Relaxed surfaces of Sr4Ga8Ge15 (I-42m)

Miller indices refer to the conventional cell with roughly a = 10.6 Å, c = 10.6 Å. A slab's termination, or an adsorbate's site, needn't be the most stable one. Unless it was free, the lattice is the bulk crystal's, which may come from another functional.

A (110) slab (16 Ga, 30 Ge and 8 Sr atoms), relaxed in r2SCAN+rVV10 with the first 22 atoms held:
54
Lattice="9.1795 0 0 -3.0609 8.6542 0 0 0 29.1098" pbc="T T F"
Ga 0.828 1.172 11.915
Ge 5.977 1.184 11.899
Ge -0.877 6.03 11.899
Ga 4.586 3.247 12.044
Ga 1.532 5.407 12.044
Ge 2.178 3.08 12.634
Ge 0 0 13.914
Sr 3.361 0.139 13.914
Sr -0.99 3.215 13.914
Ge 4.987 4.834 13.914
Ge 2.895 6.313 13.914
Ga 6.923 6.328 13.914
Ga 3.657 8.637 13.914
Ge 2.178 3.08 15.195
Ga 4.586 3.247 15.785
Ga 1.532 5.407 15.785
Ga 0.828 1.172 15.914
Ge 5.977 1.184 15.929
Ge -0.877 6.03 15.929
Sr 4.933 6.977 16.578
Ge 8.044 1.884 17.213
Ge -0.906 8.211 17.213
Ge 5.37 7.595 7.785
Ge 4.875 1.716 8.201
Ge -0.008 5.168 8.201
Ga 7.16 0.848 8.594
Ga 4.075 5.763 8.553
Ga -1.588 7.033 8.594
Sr 2.096 2.964 9.36
Ge 5.232 3.845 9.654
Ge 1.88 6.214 9.654
Ge 4.609 0.012 10.105
Ge -1.526 4.349 10.105
Ge 8.038 1.954 10.668
Ge -0.838 8.229 10.668
Sr 4.932 6.976 11.345
Ge 4.584 0.009 17.666
Ge -1.52 4.325 17.666
Ge 5.204 3.878 18.123
Ge 1.921 6.199 18.123
Sr 1.972 2.79 18.43
Ge 5.215 1.742 19.454
Ge -0.097 5.498 19.454
Ga 3.867 5.469 19.471
Ga 7.69 1.075 19.574
Ga -1.551 7.609 19.574
Ge 5.234 7.403 20.003
Sr 6.506 4.441 21.008
Sr 2.017 7.615 21.008
Ga 3.62 2.366 21.318
Ga 1.023 4.202 21.318
Ge 1.93 0.628 21.382
Ge -0.051 2.029 21.382
Ge 3.358 4.75 21.91

A (110) slab (16 Ga, 30 Ge and 8 Sr atoms), relaxed in r2SCAN+rVV10 with the first 22 atoms held:
54
Lattice="9.1795 0 0 -3.0609 8.6542 0 0 0 29.1098" pbc="T T F"
Ga 0.828 1.172 11.915
Ge 5.977 1.184 11.899
Ge -0.877 6.03 11.899
Ga 4.586 3.247 12.044
Ga 1.532 5.407 12.044
Ge 2.178 3.08 12.634
Ge 0 0 13.914
Sr 3.361 0.139 13.914
Sr -0.99 3.215 13.914
Ge 4.987 4.834 13.914
Ge 2.895 6.313 13.914
Ga 6.923 6.328 13.914
Ga 3.657 8.637 13.914
Ge 2.178 3.08 15.195
Ga 4.586 3.247 15.785
Ga 1.532 5.407 15.785
Ga 0.828 1.172 15.914
Ge 5.977 1.184 15.929
Ge -0.877 6.03 15.929
Sr 4.933 6.977 16.578
Ge 8.044 1.884 17.213
Ge -0.906 8.211 17.213
Ge 5.365 7.589 7.797
Ge 4.874 1.716 8.194
Ge -0.007 5.167 8.194
Ga 4.068 5.754 8.547
Ga 7.16 0.85 8.593
Ga -1.586 7.034 8.593
Sr 2.095 2.963 9.357
Ge 5.23 3.842 9.653
Ge 1.878 6.211 9.653
Ge 4.616 0.013 10.102
Ge -1.527 4.356 10.102
Ge 8.038 1.956 10.663
Ge -0.836 8.231 10.663
Sr 4.929 6.972 11.347
Ge 7.646 4.324 17.662
Ge 1.527 8.65 17.662
Ge 5.19 3.87 18.128
Ge 1.918 6.184 18.128
Sr 1.928 2.728 18.476
Ge 5.208 1.723 19.456
Ge -0.112 5.484 19.456
Ga 3.856 5.454 19.491
Ga 7.687 1.099 19.597
Ga -1.527 7.613 19.597
Ge 5.235 7.405 19.834
Sr 6.52 4.346 21.016
Sr 1.923 7.596 21.016
Ga 3.589 2.318 21.309
Ga 0.988 4.156 21.309
Ge 1.912 0.573 21.47
Ge -0.097 1.994 21.47
Ge 3.327 4.706 21.901

A (110) slab (32 Ga, 60 Ge and 16 Sr atoms), relaxed in r2SCAN+rVV10:
108
Lattice="10.5987 0 0 0 14.9907 0 0 0 30.3907" pbc="T T F"
Ge 1.213 9.622 7.933
Ge 6.512 12.864 7.933
Ge 1.851 3.077 8.32
Ge 7.151 4.419 8.32
Ge 6.093 2.314 8.382
Ge 0.794 5.181 8.382
Sr 3.422 0.141 8.893
Sr 8.722 7.355 8.893
Ga 6.676 0.012 9.239
Ga 1.376 7.483 9.239
Ge 10.154 10.636 9.296
Ge 4.855 11.85 9.296
Ge 4.11 3.399 9.374
Ge 9.409 4.096 9.374
Ga 10.593 1.897 9.681
Ga 5.294 5.598 9.681
Ga 5.109 9.487 9.826
Ga 10.408 12.999 9.826
Ge 3.711 7.5 10.078
Ge 9.01 14.986 10.078
Ge 6.919 8.748 11.345
Ge 1.619 13.738 11.345
Ge 5.351 0.041 11.41
Ge 0.052 7.455 11.41
Ga 9.266 9.516 11.354
Ga 3.967 12.97 11.354
Ga 3.901 2.046 11.493
Sr 7.358 2.684 11.531
Sr 2.058 4.811 11.531
Ga 9.2 5.45 11.493
Sr 2.044 10.177 11.48
Sr 7.344 12.309 11.48
Ge 1.555 1.281 11.565
Ge 6.855 6.214 11.565
Ge 9.087 0.03 12.673
Ge 3.788 7.465 12.673
Ga 5.324 9.354 13.225
Ga 0.024 13.132 13.225
Ga 6.762 0.008 13.436
Ga 10.591 1.879 13.391
Ga 5.291 5.616 13.391
Ga 1.463 7.488 13.436
Ge 9.726 10.807 13.401
Ge 4.426 11.679 13.401
Ge 4.455 3.272 13.535
Ge 9.754 4.223 13.535
Sr 8.63 7.535 14.135
Sr 3.331 14.951 14.135
Ge 0.893 9.524 14.685
Ge 6.193 12.962 14.685
Ge 6.215 1.985 14.818
Ge 0.916 5.51 14.818
Ge 2.667 11.244 15.148
Ge 7.966 11.242 15.148
Ge 2.667 3.749 15.242
Ge 7.966 3.747 15.242
Ge 6.215 9.481 15.573
Ge 0.916 13.006 15.573
Ge 0.893 2.029 15.706
Ge 6.193 5.467 15.706
Sr 8.63 0.039 16.255
Sr 3.331 7.456 16.255
Ge 4.455 10.768 16.856
Ge 9.754 11.718 16.856
Ge 9.726 3.312 16.989
Ge 4.426 4.184 16.989
Ga 6.762 7.503 16.954
Ga 10.591 9.374 16.999
Ga 5.291 13.112 16.999
Ga 1.463 14.983 16.954
Ga 5.324 1.859 17.166
Ga 0.024 5.636 17.166
Ge 9.087 7.526 17.718
Ge 3.788 14.96 17.718
Ge 1.555 8.776 18.825
Ge 6.855 13.71 18.825
Sr 2.044 2.682 18.911
Sr 7.344 4.814 18.911
Ga 3.901 9.541 18.898
Sr 7.358 10.179 18.859
Sr 2.058 12.307 18.859
Ga 9.2 12.945 18.898
Ge 6.919 1.252 19.046
Ga 9.266 2.021 19.037
Ga 3.967 5.474 19.037
Ge 1.619 6.243 19.046
Ge 5.351 7.536 18.981
Ge 0.052 14.95 18.981
Ge 3.711 0.005 20.312
Ge 9.01 7.491 20.312
Ga 5.109 1.992 20.564
Ga 10.408 5.504 20.564
Ga 10.593 9.392 20.71
Ga 5.294 13.094 20.71
Ge 4.11 10.895 21.017
Ge 9.409 11.591 21.017
Ge 10.154 3.14 21.095
Ge 4.855 4.355 21.095
Ga 6.676 7.508 21.152
Ga 1.376 14.978 21.152
Sr 3.422 7.636 21.498
Sr 8.722 14.85 21.498
Ge 6.093 9.81 22.009
Ge 0.794 12.676 22.009
Ge 1.851 10.572 22.071
Ge 7.151 11.914 22.071
Ge 1.213 2.127 22.457
Ge 6.512 5.368 22.457

A (101) slab (16 Ga, 30 Ge and 8 Sr atoms), relaxed in r2SCAN+rVV10 with the first 22 atoms held:
54
Lattice="9.1795 0 0 3.0593 8.6547 0 0 0 29.2448" pbc="T T F"
Ge 2.179 0.432 12.007
Ge 11.104 6.741 12.035
Sr 8.191 1.608 12.531
Ge 2.179 2.65 13.288
Ga 3.889 7.51 13.301
Ge 9.038 7.503 13.283
Ga 4.588 3.244 13.438
Ge 7.651 5.41 13.442
Ge 5.215 5.578 14.05
Sr 3.362 0.071 15.195
Ge 0.002 0.001 15.315
Ga 0.83 2.319 15.301
Ge 5.979 2.338 15.298
Ge 8.045 3.799 15.333
Ga 9.779 8.647 15.33
Sr 11.055 5.51 15.436
Ge 5.245 5.599 16.581
Ge 4.591 3.247 17.189
Ga 7.654 5.413 17.193
Ge 2.156 2.636 17.348
Ga 3.866 7.493 17.33
Ge 9.017 7.486 17.342
Ge 6.433 3.875 7.297
Ge 2.985 6.608 7.823
Ga 6.708 6.233 7.906
Ga 4.128 4.421 7.953
Ge 4.983 7.938 8.003
Sr 5.016 1.022 8.262
Sr 9.605 4.251 8.26
Ge 8.253 1.23 8.818
Ga 1.427 1.053 9.684
Ge 10.772 7.602 9.692
Ge 2.967 3.136 9.805
Ga 6.933 3.138 9.755
Ge 8.288 6.905 9.793
Sr 5.037 5.774 10.854
Ge 5.004 2.416 11.124
Ge 8.279 4.741 11.107
Ga 1.557 4.327 11.572
Ga 7.638 8.632 11.555
Sr 7.981 1.539 17.941
Ge 2.287 0.405 18.555
Ge 11.097 6.661 18.603
Ga 1.534 4.253 19.215
Ga 7.717 8.595 19.223
Ge 4.921 2.425 19.609
Ge 8.313 4.897 19.589
Sr 5.165 5.744 19.878
Ge 1.416 1.629 20.535
Ga 10.198 7.789 20.634
Ga 7.156 2.997 20.663
Ge 3.045 3.387 21.125
Ge 7.945 6.925 21.147
Ge 8.393 1.113 21.456

A (101) slab (16 Ga, 30 Ge and 8 Sr atoms), relaxed in r2SCAN+rVV10 with the first 22 atoms held:
54
Lattice="9.1795 0 0 3.0593 8.6547 0 0 0 29.2448" pbc="T T F"
Ge 2.179 0.432 12.007
Ge 11.104 6.741 12.035
Sr 8.191 1.608 12.531
Ge 2.179 2.65 13.288
Ga 3.889 7.51 13.301
Ge 9.038 7.503 13.283
Ga 4.588 3.244 13.438
Ge 7.651 5.41 13.442
Ge 5.215 5.578 14.05
Sr 3.362 0.071 15.195
Ge 0.002 0.001 15.315
Ga 0.83 2.319 15.301
Ge 5.979 2.338 15.298
Ge 8.045 3.799 15.333
Ga 9.779 8.647 15.33
Sr 11.055 5.51 15.436
Ge 5.245 5.599 16.581
Ge 4.591 3.247 17.189
Ga 7.654 5.413 17.193
Ge 2.156 2.636 17.348
Ga 3.866 7.493 17.33
Ge 9.017 7.486 17.342
Ge 6.348 3.924 7.322
Ge 2.733 6.712 7.468
Ga 4.01 4.584 7.859
Ga 6.707 6.291 7.93
Ge 4.875 7.814 8.033
Sr 4.957 1.054 8.246
Sr 9.582 4.397 8.2
Ge 8.261 1.218 9.259
Ge 10.743 7.492 9.623
Ga 1.499 1.034 9.65
Ge 2.955 3.182 9.737
Ga 6.884 3.184 9.745
Ge 8.252 6.944 9.802
Sr 4.984 5.781 10.817
Ge 4.976 2.434 11.111
Ge 8.272 4.754 11.094
Ga 1.55 4.314 11.546
Ga 7.635 8.651 11.568
Sr 7.99 1.548 17.931
Ge 2.278 0.407 18.545
Ge 11.1 6.663 18.59
Ga 1.515 4.258 19.208
Ga 7.707 8.605 19.217
Ge 4.91 2.429 19.613
Ge 8.303 4.878 19.583
Sr 5.167 5.734 19.871
Ge 1.411 1.635 20.526
Ga 7.117 3.009 20.639
Ga 10.183 7.793 20.614
Ge 3.038 3.382 21.122
Ge 7.943 6.912 21.133
Ge 8.372 1.123 21.405

A (111) slab (32 Ga, 60 Ge and 16 Sr atoms), relaxed in r2SCAN+rVV10 with the first 45 atoms held:
108
Lattice="14.9907 0 0 7.4954 12.9813 0 0 0 28.2379" pbc="T T F"
Ge 3.748 -0.001 12.29
Ge 11.243 -0.001 12.29
Ga 13.121 3.247 12.287
Ga 16.861 3.247 12.287
Ga 5.625 9.733 12.293
Ga 9.366 9.733 12.293
Sr 12.327 6.977 12.634
Sr 17.655 6.977 12.634
Ge 14.991 4.834 12.687
Ge 11.693 10.537 12.684
Ge 18.289 10.537 12.684
Sr 14.991 11.868 12.83
Ge 5.48 1.702 12.943
Ge 9.51 1.702 12.943
Ge 4.197 3.884 12.914
Ge 10.794 3.884 12.914
Ge 6.214 7.407 12.938
Ge 8.776 7.407 12.938
Ge 2.015 1.183 13.677
Ge 12.976 1.183 13.677
Ge 7.495 10.64 13.656
Ge 14.991 8.653 13.82
Sr 7.495 4.465 14.121
Ga 7.495 12.963 14.418
Ga 14.991 6.327 14.624
Ga 12.991 9.825 14.648
Ga 16.991 9.825 14.648
Ge 3.748 4.326 15.35
Ge 11.243 4.326 15.35
Ga 5.625 7.574 15.347
Ga 9.366 7.574 15.347
Ga 5.625 1.079 15.353
Ga 9.366 1.079 15.353
Ge 3.298 1.883 15.744
Ge 11.693 1.883 15.744
Ge 7.495 9.161 15.747
Sr 10.159 11.303 15.694
Sr 19.822 11.303 15.694
Sr 14.991 3.214 15.89
Ge 12.976 6.029 16.003
Ge 17.006 6.029 16.003
Ge 11.693 8.21 15.974
Ge 18.289 8.21 15.974
Ge 13.71 11.733 15.998
Ge 16.272 11.733 15.998
Ge 7.495 12.874 7.179
Ga 1.681 0.934 8.57
Ga 13.31 0.934 8.57
Ga 7.495 10.908 8.6
Ge 11.368 8.72 8.957
Ge 18.613 8.72 8.957
Ge 7.495 0.633 9.318
Ga 12.963 5.302 9.649
Ga 17.018 5.302 9.649
Ge 4.175 6.368 9.65
Ge 10.816 6.368 9.65
Ge 13.739 2.972 9.83
Ge 16.243 2.972 9.83
Ge 9.55 10.26 9.833
Ge 20.432 10.26 9.833
Ga 13.202 12.026 9.758
Ga 16.779 12.026 9.758
Ge 10.747 12.498 9.812
Ge 19.234 12.498 9.812
Sr 4.689 2.724 9.856
Sr 10.301 2.724 9.856
Sr 7.495 7.604 9.944
Ge 7.495 4.319 10.448
Ge 14.991 6.32 10.579
Ge 12.945 9.762 10.641
Ge 17.036 9.762 10.641
Ga 14.991 8.635 11.34
Sr 7.495 12.857 11.273
Ga 7.495 2.013 11.465
Ga 5.545 5.466 11.541
Ga 9.445 5.466 11.541
Ge 7.495 1.972 16.745
Ge 5.427 5.53 16.815
Ge 9.564 5.53 16.815
Ge 7.495 12.966 16.873
Sr 14.991 8.746 16.971
Ga 7.495 4.321 17.355
Ga 2.004 1.173 17.745
Ga 12.987 1.173 17.745
Ga 7.495 10.623 17.736
Sr 4.864 2.724 18.516
Sr 10.126 2.724 18.516
Ga 12.923 5.523 18.539
Ga 17.058 5.523 18.539
Sr 7.495 7.396 18.531
Ge 11.344 8.508 18.497
Ge 18.638 8.508 18.497
Ga 13.365 12.026 18.513
Ga 16.616 12.026 18.513
Ge 10.902 12.412 18.807
Ge 19.08 12.412 18.807
Ge 9.696 10.374 18.895
Ge 20.286 10.374 18.895
Ge 13.794 3.189 18.974
Ge 16.188 3.189 18.974
Ge 7.495 0.874 19.134
Ge 4.441 6.172 19.134
Ge 10.55 6.172 19.134
Ge 14.991 6.465 19.554
Ge 13.206 9.786 19.633
Ge 16.775 9.786 19.633
Sr 14.991 0.018 19.933
Ga 14.991 8.56 20.666

A (112) slab (24 Ga, 45 Ge and 12 Sr atoms), relaxed in r2SCAN+rVV10 with the first 29 atoms held:
81
Lattice="9.1795 0 0 0 14.9907 0 0 0 28.3813" pbc="T T F"
Sr 7.307 2.664 12.027
Sr 7.307 12.327 12.027
Ge 7.003 6.214 12.457
Ge 7.003 8.776 12.457
Ga 4.595 5.625 12.624
Sr 0.991 7.495 12.592
Ga 4.595 9.366 12.624
Ge 3.967 3.298 13.261
Ge 3.967 11.693 13.261
Ge 6.122 0 13.704
Ga 8.583 0 13.687
Ge 1.532 3.748 13.704
Ge 1.532 11.243 13.704
Sr 2.761 0 13.843
Ge 4.194 7.495 14.211
Ga 7.649 5.625 14.784
Ga 7.649 9.366 14.784
Ge 0.145 2.015 14.888
Ga 5.293 2 14.876
Ge 0.145 12.976 14.888
Ga 5.293 12.991 14.876
Ge 0.879 5.48 15.407
Ge 0.879 9.51 15.407
Ge 7.258 3.298 15.588
Ge 7.258 11.693 15.588
Ga 2.258 7.495 15.705
Ge 6.286 7.495 15.69
Sr 4.248 4.831 16.354
Sr 4.248 10.159 16.354
Ge 1.167 1.332 7.83
Ge 1.265 13.71 7.763
Sr 1.142 4.404 8.16
Sr 3.915 0.039 8.556
Ga 8.277 12.979 8.58
Ga 8.131 1.916 8.687
Ge 6.97 4.058 8.971
Ge 4.524 3.559 9.145
Ge 6.971 10.997 9.129
Ge 9.17 7.446 9.204
Ge 4.572 11.474 9.191
Ga 2.355 7.533 9.573
Sr 5.838 7.525 9.753
Ge 7.214 14.913 9.812
Ga 1.483 13.141 10.296
Ga 1.485 1.852 10.375
Ge 3.314 9.632 10.44
Ge 3.323 5.411 10.463
Ga 8.341 5.48 10.515
Ga 8.398 9.461 10.452
Ge 3.906 2.038 11.114
Ge 3.882 12.992 11.124
Ge 1.176 10.806 11.194
Ge 1.174 4.205 11.288
Ge 0.117 14.989 11.326
Ga 5.328 0.002 11.394
Sr 7.197 14.981 16.728
Ge 3.974 1.272 16.832
Ge 3.975 13.723 16.837
Ga 1.543 1.785 16.967
Ga 1.572 13.087 16.967
Ge 0.871 4.194 17.593
Ge 0.852 10.777 17.645
Sr 8.812 7.524 17.787
Ge 7.645 3.592 18.065
Ge 3.049 7.465 18.097
Ga 5.524 7.471 18.112
Ge 7.64 11.407 18.065
Ge 1.364 14.883 18.663
Ga 2.357 9.56 19.141
Ge 6.165 9.673 19.082
Ga 2.332 5.437 19.182
Ge 6.29 5.363 19.203
Ga 4.531 1.623 19.322
Ga 4.447 13.326 19.341
Ge 6.981 1.745 19.627
Ge 4.316 4.091 19.623
Ge 6.885 13.197 19.635
Ge 4.255 10.904 19.723
Ga 8.485 14.894 19.868
Sr 1.354 2.52 20.268
Ge 3.099 14.976 20.558

A (211) slab (24 Ga, 45 Ge and 12 Sr atoms), relaxed in r2SCAN+rVV10 with the first 29 atoms held:
81
Lattice="9.1795 0 0 -0.0015 14.9898 0 0 0 28.2431" pbc="T T F"
Sr 2.071 2.785 11.888
Sr 1.874 12.207 12.027
Ge 2.184 6.231 12.226
Ge 2.155 8.761 12.246
Sr 7.994 7.376 12.314
Ga 4.593 5.619 12.412
Ge 4.59 9.37 12.414
Ge 5.239 3.309 13.065
Ge 5.243 11.711 13.063
Sr 6.422 0.122 13.426
Ge 3.061 0.001 13.496
Ga 7.647 3.749 13.492
Ga 7.652 11.244 13.5
Ga 0.598 14.976 13.504
Ge 4.984 7.478 14.025
Ga 3.889 2.016 14.642
Ge 9.038 2.034 14.649
Ge 1.53 5.623 14.578
Ga 1.527 9.374 14.58
Ga 3.864 12.977 14.659
Ge 9.015 12.964 14.666
Ge 8.275 5.464 15.189
Ge 8.298 9.523 15.174
Ge 1.925 3.282 15.41
Ge 1.927 11.683 15.406
Ge 2.918 7.514 15.486
Ga 6.949 7.511 15.505
Sr 5.131 10.281 16.216
Sr 4.935 4.712 16.355
Ge 8.135 1.327 7.619
Ge 8.004 13.661 7.614
Sr 8.258 4.508 7.949
Sr 5.37 0.022 8.411
Ga 1.05 12.915 8.4
Ge 1.149 1.887 8.578
Ge 2.202 4.103 8.556
Ge 2.273 10.821 8.571
Ge 0.151 7.494 8.814
Ga 6.958 7.541 9.24
Sr 3.393 7.737 9.429
Ga 4.392 3.808 9.546
Ga 4.364 11.241 9.646
Ge 2.011 14.859 9.613
Ga 7.78 1.889 10.147
Ge 7.758 13.127 10.146
Ga 0.82 9.506 10.153
Ga 0.857 5.546 10.26
Ge 6.002 5.522 10.257
Ge 6.059 9.551 10.308
Ge 5.334 2.004 10.898
Ge 5.367 13.047 10.934
Ge 9.11 0 11.138
Ge 8.074 4.194 11.077
Ge 8.094 10.808 11.06
Ga 3.888 0.019 11.204
Sr 1.746 14.896 16.494
Ge 5.219 1.266 16.633
Ge 5.231 13.73 16.606
Ge 7.675 1.765 16.77
Ga 7.641 13.084 16.76
Ge 8.305 4.171 17.381
Ge 8.326 10.773 17.422
Sr 0.352 7.529 17.67
Ga 1.541 3.662 17.859
Ge 6.15 7.451 17.898
Ga 1.508 11.408 17.851
Ga 3.668 7.413 17.963
Ge 7.924 14.823 18.506
Ge 3.026 9.69 18.748
Ga 6.802 9.594 18.887
Ga 6.911 5.444 19.035
Ge 2.817 5.388 19.147
Ge 4.652 13.274 19.06
Ge 2.262 1.735 19.242
Ga 4.702 1.711 19.156
Ge 2.224 13.248 19.33
Ge 4.892 4.173 19.464
Ge 4.89 10.865 19.576
Ga 0.775 0.016 19.866
Sr 7.855 2.551 20.062
Ge 6.078 14.908 20.259

A (301) slab (32 Ga, 60 Ge and 16 Sr atoms), relaxed in r2SCAN+rVV10 with the first 39 atoms held:
108
Lattice="10.6 0 0 5.3 16.7582 0 0 0 28.648" pbc="T T F"
Ge 12.143 12.856 11.965
Sr 14.016 15.95 11.967
Sr 7.184 4.704 12.189
Ga 6.714 15.214 12.216
Ga 10.6 2.511 12.271
Ge 10.6 10.892 12.266
Ge 9.057 14.53 12.522
Ge 9.693 7.054 12.613
Ge 6.206 9.541 12.77
Ge 6.207 1.326 13.037
Ge 5.3 13.406 13.104
Ge 11.507 8.727 13.171
Ge 0.906 0.513 13.438
Ge 4.393 3 13.595
Ge 9.057 12.282 13.686
Ga 5.3 7.542 13.937
Ge 10.6 15.92 13.942
Sr 1.884 5.35 14.02
Ga 6.714 11.597 13.992
Sr 14.016 10.862 14.242
Ge 12.143 13.956 14.244
Ge 9.694 3.41 14.404
Ga 9.186 5.788 14.661
Ga 2.645 1.675 14.78
Ga 7.955 1.675 14.78
Ga 14.486 14.32 14.9
Ge 14.994 16.698 15.157
Ge 6.843 6.152 15.316
Sr 8.716 9.246 15.319
Sr 7.184 14.758 15.541
Ge 5.3 4.189 15.618
Ga 12.014 8.511 15.568
Ga 10.6 12.566 15.623
Ge 3.757 7.826 15.874
Ge 4.393 0.35 15.965
Ge 0.906 2.837 16.122
Ge 6.207 11.381 16.389
Ge 6.207 2.024 16.523
Ge 10.6 6.702 16.456
Ge 4.203 0.161 7.583
Ga 3.475 2.365 8.195
Ge 9.464 12.937 8.37
Ga 8.219 15.03 8.364
Ga 13.644 15.843 8.546
Ge 1.046 2.94 8.561
Ga 8.42 10.772 8.625
Ge 10.304 0.758 8.842
Ga 6.996 5.01 8.902
Sr 3.218 5.863 8.946
Ge 9.381 4.313 9.105
Ge 14.96 13.859 9.1
Sr 12.158 11.314 9.2
Ge 11.279 16.213 9.204
Ge 11.583 7.967 9.345
Ga 6.261 9.475 9.297
Ge 5.288 3.371 9.598
Ge 6.189 15.476 9.728
Ge 6.255 7.066 10
Ge 9.762 9.506 10.21
Ge 8.983 2.196 10.447
Ga 6.605 1.483 10.541
Ga 10.522 14.132 10.455
Ge 10.679 5.925 10.566
Sr 7.12 12.479 10.788
Ge 1.538 3.87 10.905
Ge 4.456 10.162 10.969
Sr 3.419 0.831 11.148
Ga 14.485 12.585 11.215
Ga 13.213 8.39 11.276
Ga 7.948 8.332 11.444
Ga 3.93 4.248 11.527
Ge 4.402 6.673 11.779
Ge 11.541 10.589 16.802
Ge 4.34 12.97 16.915
Ge 3.741 5.558 17.097
Sr 12.505 15.509 17.24
Ga 10.595 0.827 17.27
Sr 8.746 3.78 17.312
Ge 5.197 9.319 17.338
Ga 11.954 4.88 17.489
Ge 6.859 7.468 17.464
Ge 9.722 13.473 17.798
Ga 9.265 15.908 18.098
Ga 7.877 11.78 18.245
Ga 9.192 7.546 18.292
Ga 13.283 11.668 18.293
Sr 3.283 2.35 18.42
Ge 9.809 9.976 18.529
Ge 6.81 16.148 18.642
Ga 5.683 5.696 18.676
Sr 12.643 8.198 18.71
Ge 5.256 14.135 18.899
Ge 8.87 1.019 19.092
Ga 6.609 1.974 19.11
Ge 4.34 10.227 19.589
Ge 11.514 12.941 19.566
Ge 9.023 5.502 19.839
Ge 11.291 4.501 19.919
Ge 5.149 0.188 20.082
Ge 10.8 2.04 20.16
Ge 6.884 4.312 20.239
Ge 6.131 12.119 20.162
Sr 7.246 9.236 20.254
Ga 12.09 15.173 20.448
Ge 14.516 15.662 20.384
Ga 9.9 11.282 20.708
Sr 8.445 14.267 20.717
Ge 6.232 16.625 21.148

A (312) slab (32 Ga, 60 Ge and 16 Sr atoms), relaxed in r2SCAN+rVV10 with the first 46 atoms held:
108
Lattice="9.1795 0 0 3.0578 22.8976 0 0 0 26.4794" pbc="T T F"
Ge 8.046 21.647 11.249
Ge 5.237 19.482 11.429
Ge 8.275 3.461 11.531
Sr 3.361 9.919 11.49
Ge 1.53 4.09 11.581
Ga 6.718 9.801 11.592
Ge 9.18 9.814 11.581
Ge 7.649 15.539 11.581
Ge 2.184 6.511 11.776
Sr 4.935 2.113 11.86
Ge 8.304 0.972 11.99
Ga 3.888 17.568 12.135
Ge 9.037 17.568 12.116
Ge 5.214 15.498 12.211
Ga 1.534 0.406 12.288
Ga 4.593 6.135 12.294
Ge 5.977 12.028 12.329
Ga 10.008 12.009 12.326
Sr 11.249 20.422 12.309
Ge 8.044 13.397 12.841
Ge 5.956 8.045 13.114
Ga 9.984 8.056 13.104
Ge 5.237 21.159 13.366
Ge 1.925 2.537 13.521
Sr 11.053 14.98 13.498
Ga 7.647 4.503 13.707
Ga 7.646 21.671 13.702
Ge 8.048 6.927 14.082
Ge 5.239 4.762 14.262
Sr 6.42 18.097 14.323
Ge 7.651 0.819 14.414
Ge 2.155 11.639 14.364
Ge 4.59 12.268 14.414
Ge 3.059 17.992 14.414
Ga 9.778 17.979 14.425
Ge 5.243 14.689 14.609
Sr 7.994 10.291 14.693
Ge 2.184 9.15 14.822
Ge 9.038 2.848 14.949
Ge 5.215 0.778 15.044
Ga 3.889 2.849 14.968
Sr 2.071 5.703 15.142
Ga 4.593 8.584 15.121
Ga 7.652 14.313 15.126
Ga 3.888 20.187 15.159
Ge 9.037 20.206 15.162
Ge 8.121 5.835 7.792
Sr 8.193 21.37 8.125
Ge 8.209 8.309 8.29
Ge 7.953 18.064 8.338
Ge 4.668 7.286 8.38
Ge 2.359 11.531 8.446
Ge 5.559 13.937 8.358
Ge 6.263 1.691 8.54
Ga 1.246 5.623 8.532
Ga 4.894 11.454 8.58
Ge 11.278 21.039 8.709
Ga 3.88 1.763 8.817
Ge 7.885 15.407 9.043
Sr 0.421 1.896 9.126
Ge 6.046 9.253 9.176
Ga 10.243 9.455 9.242
Ge 10.144 18.832 9.196
Ga 6.943 3.988 9.305
Sr 5.088 16.876 9.307
Ge 2.938 3.953 9.423
Sr 8.28 12.047 9.38
Ge 2.471 7.495 9.463
Ga 4.314 20.986 9.727
Ga 10.206 14.957 9.833
Ge 4.976 5.333 9.954
Ge 5.981 22.802 10.157
Ga 10.041 22.81 10.178
Ge 2.278 12.969 10.508
Ge 11.096 17.117 10.641
Ga 7.679 19.188 10.739
Ga 4.7 13.555 10.75
Sr 7.807 6.654 11.011
Ge 11.074 21.54 15.664
Sr 1.716 0.244 15.765
Ge 9.006 16.218 16
Ga 3.915 16.281 15.977
Ge 5.226 6.444 16.233
Ge 4.828 10.688 16.47
Ga 7.608 7.101 16.551
Ga 10.809 12.703 16.742
Sr 6.469 3.506 16.946
Ge 8.365 12.786 16.946
Ge 11.063 15.197 17.091
Ge 1.544 9.208 17.333
Ge 5.303 19.96 17.297
Ge 7.846 20.244 17.34
Ga 0.618 3.123 17.424
Ge 3.125 3.214 17.366
Sr 11.093 18.368 17.441
Ga 7.494 17.656 17.525
Ge 8.324 22.772 17.548
Sr 4.751 13.659 17.632
Ga 6.918 11.069 17.679
Ge 9.106 5.542 17.783
Ge 8.301 9.146 17.761
Ga 10.938 22.872 17.816
Ga 3.722 5.531 17.922
Ge 5.107 17.477 17.905
Ge 2.969 11.073 18.18
Ge 1.781 6.905 18.305
Ga 3.104 0.973 18.431
Ge 0.567 1.13 19.001
